Relaxed crystal structures

Na3Sn2 (R-3m), relaxed in r2SCAN:
{"group": "R-3m", "cell": {"a": 5.382, "c": 34.344}, "sites": [["Na", "6c", 0, 0, 0.0493], ["Na", "6c", 0, 0, 0.142], ["Na", "6c", 0, 0, 0.4196], ["Sn", "6c", 0, 0, 0.2346], ["Sn", "6c", 0, 0, 0.3181]]}

Na4Sn (I4/m), relaxed in r2SCAN:
{"group": "I4/m", "cell": {"a": 7.377, "c": 5.307}, "sites": [["Na", "8h", 0.2216, 0.3819, 0], ["Sn", "2a", 0, 0, 0]]}

Na4Sn (R-3m), relaxed in r2SCAN:
{"group": "R-3m", "cell": {"a": 5.536, "c": 16.24}, "sites": [["Na", "6c", 0, 0, 0.198], ["Na", "6c", 0, 0, 0.3853], ["Sn", "3a", 0, 0, 0]]}

Na8Sn (I4/mmm), relaxed in r2SCAN:
{"group": "I4/mmm", "cell": {"a": 10.539, "c": 5.36}, "sites": [["Na", "8h", 0.3494, 0.3494, 0], ["Na", "8i", 0.315, 0, 0], ["Sn", "2a", 0, 0, 0]]}

Na8Sn3 (R-3m), relaxed in r2SCAN:
{"group": "R-3m", "cell": {"a": 5.385, "c": 35.918}, "sites": [["Na", "6c", 0, 0, 0.0897], ["Na", "6c", 0, 0, 0.1809], ["Na", "6c", 0, 0, 0.277], ["Na", "6c", 0, 0, 0.3645], ["Sn", "3a", 0, 0, 0], ["Sn", "6c", 0, 0, 0.4596]]}

Na2Sn (Cmcm), relaxed in r2SCAN:
{"group": "Cmcm", "cell": {"a": 10.13, "b": 5.905, "c": 5.335}, "sites": [["Na", "8g", 0.1629, 0.1708, 0.25], ["Sn", "4c", 0, 0.6561, 0.25]]}

Na2Sn3 (Fdd2), relaxed in r2SCAN:
{"group": "Fdd2", "cell": {"a": 10.404, "b": 15.455, "c": 7.247}, "sites": [["Na", "16b", 0.0733, 0.201, 0], ["Sn", "8a", 0, 0, 0.1154], ["Sn", "16b", 0.0384, 0.1055, 0.4485]]}

NaSn3 (Pm-3m), relaxed in r2SCAN:
{"group": "Pm-3m", "cell": {"a": 4.711}, "sites": [["Na", "1a", 0, 0, 0], ["Sn", "3c", 0, 0.5, 0.5]]}
